Relaxed structures from a DFT study of an O vacancy near the interface of amorphous HfO2 on amorphous In3GaZn2O8

They can include metastable forms and reference structures, such as a clean host or a free molecule. Learned potentials proposed many of the starting structures, and made any amorphous part.

A periodic cell (Ga20Hf80In60O319Zn40, charge +2), relaxed in HSE06:
519
Lattice="11 11 0 -11 11 0 0 0 26.6804" pbc="T T T"
O -5.812 14.348 0.068
In 1.708 9.258 0.257
O 4.327 16.772 0.319
In 1.717 20.239 0.268
O 4.304 5.86 0.353
O -5.982 11.003 0.539
O 5.045 11.024 0.523
Ga 0.83 4.093 0.729
O -7.524 8.279 0.721
O 3.467 8.321 0.74
Ga 0.807 15.066 0.748
In -1.388 1.844 0.928
O -0.483 5.411 0.914
O -0.527 16.374 0.922
In -1.357 12.814 0.955
O 0.408 7.786 1.108
Zn 5.043 12.878 1.09
O 0.448 18.733 1.088
Zn -6.069 12.801 1.199
O -4.001 5.331 1.41
Zn -4.104 7.428 1.428
Zn 6.915 7.447 1.445
O -3.958 16.382 1.431
O -3.584 9.661 1.462
O 7.415 9.665 1.469
O -2.141 7.353 1.588
O -2.119 18.379 1.591
In -1.399 9.399 1.784
In -1.406 20.415 1.794
O 0.557 2.626 1.871
O 0.689 10.213 1.897
In 1.892 11.941 1.927
O 0.577 13.574 1.906
O 0.663 21.171 1.896
O 1.919 5.02 2.042
In -6.193 9.508 1.972
In 4.837 9.536 1.971
In -9.205 11.933 2.008
O 1.927 16.039 1.958
In 3.642 6.554 2.147
Zn -5.245 15.111 2.057
In 3.653 17.515 2.1
Zn -3.811 11.451 2.2
In -2.139 5.28 2.307
Zn 7.198 11.423 2.263
Ga 0.716 6.454 2.375
O 3.547 13.149 2.421
Zn 5.905 15.123 2.384
In -2.123 16.269 2.38
Ga 0.726 17.433 2.397
O -1.777 11.398 2.463
O 9.216 11.429 2.466
O -4.577 13.288 2.454
O 6.416 13.282 2.505
O -7.523 13.088 2.571
O -1.884 3.226 2.736
O -5.634 7.623 2.764
O 5.367 7.643 2.778
O -1.839 14.211 2.801
O -7.946 10.37 2.941
O 3.099 10.418 2.935
Zn 3.005 14.814 3.249
Zn 3.022 3.815 3.33
O 2.075 7.35 3.286
O 2.114 18.32 3.269
O 4.605 5.007 3.377
O 4.601 16.021 3.428
O -5.281 10.737 3.512
O 5.764 10.721 3.547
O -0.47 5.862 3.652
In 1.515 9.26 3.689
O -0.509 16.974 3.666
In 1.503 20.196 3.718
Zn 4.206 11.862 3.838
In -0.052 3.494 3.892
O -0.752 9.077 3.881
Zn -6.897 11.747 3.943
Zn -3.339 13.471 3.92
O -0.753 20.123 3.906
Zn 7.731 13.425 3.954
In -0.025 14.331 4.01
O 0.611 1.348 4.131
O -3.056 5.602 4.243
O 0.635 12.26 4.309
O -3.075 16.645 4.287
In -1.092 11.111 4.501
In 9.934 11.152 4.498
In -5.237 6.55 4.65
In 5.794 6.532 4.618
In -1.753 7.355 4.655
O 1.833 14.936 4.748
In -1.77 18.408 4.673
O -3.707 8.059 4.808
O 1.863 3.751 4.931
O 7.263 8.096 4.861
O -3.022 11.682 4.892
O 8.003 11.677 4.944
In -4.37 9.901 5.197
In 6.622 9.936 5.31
O 3.455 12.316 5.501
O -1.123 3.638 5.65
O 3.813 6.882 5.655
O 1.842 9.309 5.742
O -7.679 12.061 5.67
O -3.903 14.112 5.676
O 7.1 14.083 5.691
O -1.183 14.658 5.698
O 3.837 17.806 5.672
Ga -2.876 4.629 5.849
O 1.829 20.151 5.752
Ga -2.884 15.653 5.875
In 1.414 1.636 6.019
O -6.272 9.57 6.156
In 1.513 12.075 6.236
In 2.605 16.185 6.197
In 2.617 5.257 6.252
O -4.651 5.498 6.341
O 4.733 9.702 6.324
O -4.693 16.512 6.357
O -1.072 7.868 6.539
Ga -7.663 8.357 6.505
Ga 3.346 8.457 6.499
O -0.395 11.008 6.531
O 10.754 11.159 6.47
O -1.122 18.937 6.565
Ga -6.664 11.21 6.923
Ga 4.256 11.407 6.897
In -3.374 12.395 6.886
Zn -5.478 14.585 6.854
Zn 5.527 14.587 6.878
Zn 0.293 20.23 6.909
Zn 0.309 9.153 6.967
In 7.642 12.415 6.958
O -3.61 10.316 7.09
O 7.455 10.351 7.192
O -5.431 12.563 7.25
O -2.158 5.267 7.45
O 5.578 12.561 7.385
O 3.84 4.226 7.502
O 1.032 5.491 7.504
O 3.839 15.221 7.501
O -2.199 16.277 7.517
O 1.023 16.464 7.453
In -0.419 3.973 7.701
In -0.401 14.947 7.667
Ga -1.804 6.991 7.935
O 2.738 11.299 7.907
O 0.809 13.198 7.924
Ga -1.84 18.033 7.949
O 0.968 2.228 7.956
O -1.878 2.307 8.058
Zn -4.685 17.103 8.142
Zn -4.633 6.033 8.158
O 2.844 8.088 8.243
O -2.045 13.225 8.199
O 2.803 19.061 8.25
In 10.339 11.595 8.544
O -7.047 10.856 8.643
In -0.644 11.558 8.582
O -3.419 7.506 8.713
O 7.546 7.546 8.745
O -4.695 15.041 8.8
O 6.346 15.065 8.804
O 0.496 20.802 8.812
O 0.539 9.739 8.85
Zn 1.491 17.684 8.911
Zn 1.493 6.72 8.995
In -3.767 9.625 8.981
In 7.041 9.666 9.074
O -0.576 7 9.312
Zn -5.725 12.294 9.259
Zn 2.145 12.914 9.343
O -0.549 18.039 9.285
Zn 5.435 12.329 9.402
In 4.306 4.465 9.549
In 2.665 9.791 9.507
Zn -8.947 13.042 9.533
In 4.302 15.459 9.545
In -8.496 9.706 9.615
O 5.021 10.395 9.564
In -2.97 3.357 9.75
O -1.858 9.996 9.725
O 9.063 10.047 9.709
O -4.026 11.646 9.705
O 7.311 12.243 9.689
In -2.938 14.556 9.676
O -0.958 4.227 9.808
O -5.729 6.388 9.818
O 5.278 6.407 9.819
O -0.909 15.257 9.78
O 3.988 13.447 9.881
O -7.036 13.472 9.93
O 2.647 16.675 10.234
Ga -0.512 19.822 10.249
O 2.668 5.64 10.261
Ga -0.436 8.785 10.266
O -0.576 1.225 10.509
O -0.619 12.168 10.542
O 1.327 7.997 10.737
O 2.297 11.438 10.734
O -8.75 11.466 10.749
O 1.341 19.111 10.732
Ga -1.211 5.907 10.8
O -4.591 9.056 10.838
Ga -1.161 16.935 10.781
In -4.003 7.052 10.954
In 7.01 7.06 10.976
In 3.781 7.172 11.137
O 6.657 9.076 11.139
O -2.958 16.282 11.143
In 3.786 18.189 11.122
O 1.622 2.982 11.249
O -2.994 5.262 11.162
In -2.563 11.568 11.181
In 8.526 11.583 11.236
O 1.633 13.958 11.164
O -1.893 7.674 11.329
O -1.828 18.672 11.309
O -7.313 9.203 11.399
O 3.584 9.141 11.511
Ga 5.172 10.131 11.534
In -0.42 3.038 11.635
O -2.591 13.685 11.599
In -0.414 14.005 11.557
O -2.509 2.7 11.77
Ga -5.746 10.069 11.821
Zn -10.278 11.39 11.88
Zn 0.746 11.384 11.863
In 3.556 12.911 11.908
In -7.43 12.911 11.962
O 4.031 4.053 12.139
In 2.032 4.8 12.14
O -0.18 9.672 12.104
O 4.044 15.079 12.076
In 2.028 15.779 12.082
O -0.232 20.692 12.093
O -0.135 5.235 12.184
O 5.421 11.887 12.206
O -0.129 16.217 12.159
O -5.59 11.862 12.267
O 5.419 6.736 12.528
O -5.572 6.776 12.537
In 1.335 8.318 12.806
In 1.264 19.304 12.815
Zn -2.963 4.217 12.911
O -3.067 10.614 12.927
Zn -2.969 15.162 12.868
O 8.042 10.702 13.006
In -1.856 8.796 13.1
O 2.617 17.618 13.11
In -1.914 19.804 13.077
O -0.188 1.52 13.183
O 2.625 6.6 13.173
O -0.202 12.546 13.157
Ga 4.966 16.107 13.25
Ga 4.982 5.092 13.277
O 2.609 12.005 13.545
O -8.382 11.998 13.579
O -5.777 9.8 13.721
O 5.204 9.861 13.656
O -4.608 15.067 13.786
O 6.381 15.113 13.79
O -0.343 18.462 13.848
O -0.294 7.486 13.867
O 1.252 14.94 13.932
O 1.227 3.935 13.971
Zn 5.86 8.051 13.972
O -3.246 7.743 14.119
O 7.716 7.723 14.078
Zn -5.108 7.958 14.077
Hf 6.364 11.422 14.208
Zn 3.381 10.378 14.337
Hf -4.618 11.419 14.271
O -1.801 4.58 14.424
Hf -0.033 5.577 14.395
Zn -7.653 10.379 14.381
O -1.803 15.524 14.375
Hf -0.054 16.547 14.358
O -8.763 8.765 14.626
Hf 1.194 2.035 14.709
O 2.251 8.769 14.659
Zn 9.805 11.723 14.741
Hf 1.216 13.051 14.676
Zn -1.162 11.76 14.753
O 4.336 5.304 15.013
O 4.316 16.324 14.984
O -5.795 12.912 15.105
O 5.213 12.934 15.083
Hf 3.115 18.001 15.345
Hf 3.144 7.001 15.361
O -10.485 10.946 15.401
O 0.523 10.959 15.381
O -2.891 11.441 15.357
O 8.08 11.442 15.387
Zn -2.693 6.723 15.6
Zn -2.724 17.737 15.577
O -0.542 2.433 15.688
O -6.125 7.977 15.712
O 4.902 7.983 15.669
O -0.519 13.457 15.681
O 1.49 5.92 15.828
Hf -5.175 14.893 15.773
Hf 5.827 14.908 15.766
O 1.465 16.914 15.79
O -5.106 10.77 16.2
O 5.866 10.773 16.177
O -8.525 13.374 16.247
O 2.475 13.399 16.221
O -1.018 16.931 16.222
O -0.989 5.948 16.264
O -7.867 10.706 16.319
O 3.13 10.731 16.288
Hf -1.742 3.859 16.449
O -4.051 5.46 16.389
O -3.513 13.781 16.363
O 7.485 13.809 16.375
Hf -1.755 14.859 16.437
O -4.03 16.432 16.381
Hf -9.633 9.734 16.717
Hf 1.388 9.743 16.681
Hf 4.352 12.228 16.843
Hf -6.656 12.218 16.877
O -3.36 7.945 17.074
O 7.639 7.941 17.066
Hf -5.187 8.934 17.237
Hf 5.81 8.945 17.205
O 2.452 18.829 17.235
O 2.496 7.839 17.264
Hf -3.21 11.911 17.321
Hf 7.787 11.922 17.317
O -6.313 14.385 17.347
O 4.678 14.401 17.335
O -0.195 8.297 17.383
O -0.217 19.285 17.383
O 0.145 4.12 17.606
O 0.133 15.133 17.597
Hf 0.635 17.409 17.629
Hf 0.659 6.428 17.66
O -1.526 10.692 17.659
O 9.476 10.695 17.674
Hf 2.014 3.322 17.926
Hf 2.013 14.325 17.908
O -1.754 2.092 18.243
O -2.364 4.662 18.219
O -1.761 13.087 18.235
O -2.368 15.659 18.215
Hf -1.95 8.814 18.348
O -5.043 12.277 18.34
O 5.947 12.277 18.319
Hf -3.914 6.024 18.361
O 5.311 7.394 18.427
Hf -3.921 17.027 18.351
Hf -1.963 19.819 18.354
O -5.684 7.402 18.459
O -6.497 9.91 18.543
O 4.5 9.899 18.531
O -3.772 10.032 18.534
O 7.221 10.033 18.517
O -9.71 10.678 18.493
O 1.294 10.684 18.471
O 2.195 5.188 18.718
O -7.629 12.9 18.697
O 3.364 12.903 18.674
O 2.177 16.197 18.696
O 0.903 2.14 19.136
O 0.894 13.145 19.113
Hf -0.516 0.578 19.242
Hf -0.51 11.577 19.226
O -5.022 15.82 19.335
O 5.983 15.814 19.336
Hf -0.945 3.689 19.442
Hf -7.359 8.166 19.444
Hf 3.634 8.151 19.407
Hf 5.242 14.002 19.447
Hf -0.948 14.691 19.435
O -0.304 5.886 19.509
O -2.64 7.195 19.498
Hf -5.752 14.007 19.469
O -0.311 16.902 19.502
O -2.658 18.196 19.501
O 1.517 7.727 19.746
O 1.53 18.748 19.768
O -0.976 9.502 19.996
Hf -5.1 10.714 20.048
Hf 5.899 10.708 20.034
O -0.981 20.502 20.005
Hf -8.497 11.696 20.115
Hf 2.503 11.686 20.085
O 6.825 13.442 20.51
O -4.171 13.457 20.532
Hf 1.539 5.789 20.645
Hf 1.533 16.799 20.632
O -1.166 1.956 20.707
O -2.283 4.512 20.733
O 3.632 6.574 20.682
O 2.722 9.725 20.744
O -6.478 12.048 20.746
O 4.515 12.043 20.722
O -1.162 12.953 20.693
O -2.28 15.511 20.736
O 3.636 17.557 20.661
O -8.276 9.739 20.768
O -5.932 9.037 20.922
O 5.076 9.038 20.909
O 0.492 4.002 21.035
O -10.36 11.204 21.014
O 0.643 11.198 20.994
O 0.489 15.007 21.023
Hf -1.689 6.35 21.144
Hf -1.697 17.355 21.141
Hf 0.718 9.084 21.189
O -6.692 14.697 21.18
O 4.305 14.694 21.154
Hf 0.712 20.092 21.203
O 7.329 10.647 21.38
O -3.674 10.651 21.393
O -8.691 12.939 21.741
O 2.302 12.936 21.71
O 0.121 6.987 21.881
O 0.107 17.993 21.881
Hf -3.509 14.509 22.014
Hf 7.481 14.496 21.992
Hf 0.323 2.159 22.086
O -2.957 7.612 22.092
Hf 0.321 13.159 22.072
O -2.951 18.622 22.103
Hf 4.391 16.495 22.241
Hf 4.388 5.494 22.259
O -4.59 5.217 22.389
O -4.594 16.224 22.399
O 2.259 5.623 22.547
O 2.253 16.646 22.532
Hf 3.911 9.146 22.599
Hf -7.101 9.151 22.621
Hf -2.777 9.521 22.653
Hf 8.222 9.539 22.664
Hf -6.837 13.158 22.686
Hf 4.152 13.155 22.651
O 1.974 8.56 22.818
O -0.762 9.402 22.789
O 1.964 19.566 22.829
O -0.765 20.419 22.803
O -2.141 5.375 23.077
O -6.797 11.046 23.143
O 4.205 11.042 23.119
O -2.158 16.367 23.084
O -2.109 2.628 23.273
O -6.204 7.381 23.278
O 4.823 7.388 23.284
O -4.795 13.365 23.279
O 6.192 13.368 23.257
O -2.09 13.618 23.271
O 4.029 15.049 23.636
O 0.619 0.689 23.737
O 0.597 11.686 23.712
O -6.933 15.05 23.683
O 0.428 3.257 23.816
Hf -3.736 6.591 23.797
Hf 1.357 6.869 23.822
O 0.429 14.261 23.811
Hf -3.755 17.609 23.79
Hf 1.343 17.871 23.824
O -2.375 10.904 24.241
O -3.709 8.652 24.254
O 7.29 8.662 24.261
O 8.623 10.925 24.251
Hf -1.282 4.217 24.54
Hf -1.279 15.213 24.542
O -7.761 12.838 24.608
O 3.208 12.834 24.561
Hf -0.477 10.251 24.678
Hf -3.438 12.686 24.665
Hf 7.534 12.709 24.666
Hf -0.479 21.263 24.696
O -0.063 5.92 24.903
O -7.266 9.199 24.855
O 3.731 9.218 24.852
O 6.136 11.2 24.932
O -0.081 16.92 24.909
O -5.245 5.807 24.992
O 5.74 5.813 25.023
O 2.821 6.316 25.045
O -4.867 11.211 24.965
O 2.805 17.303 25.039
O 0.593 8.511 25.236
O 0.588 19.518 25.241
Hf 1.178 1.917 25.272
Hf -6.883 11.11 25.285
Hf 4.129 11.13 25.262
Hf 1.169 12.904 25.254
O -2.962 3.509 25.485
O -2.582 6.257 25.484
O -2.985 14.505 25.465
O -2.605 17.255 25.491
Hf -6.513 7.389 25.59
Hf 4.487 7.431 25.612
Hf 3.831 15.337 25.602
Hf 3.869 4.395 25.651
Hf -3.7 9.883 26.062
Hf 7.3 9.903 26.066
O -0.16 0.596 26.197
O -0.412 3.144 26.191
O -1.697 9.149 26.213
O -0.144 11.566 26.185
O -0.422 14.115 26.196
O -1.698 20.159 26.221
O 2.159 3.564 26.261
Zn -4.246 4.695 26.287
Hf -0.967 7.122 26.343
O 2.144 14.513 26.277
Zn -4.096 15.836 26.277
O 5.257 14.202 26.412
Hf -0.968 18.12 26.375
O -4.951 8.3 26.534
O 6.055 8.316 26.548
O -8.634 11.304 26.533
O 2.38 11.308 26.506
O -3.035 11.955 26.625
O 7.934 11.969 26.628
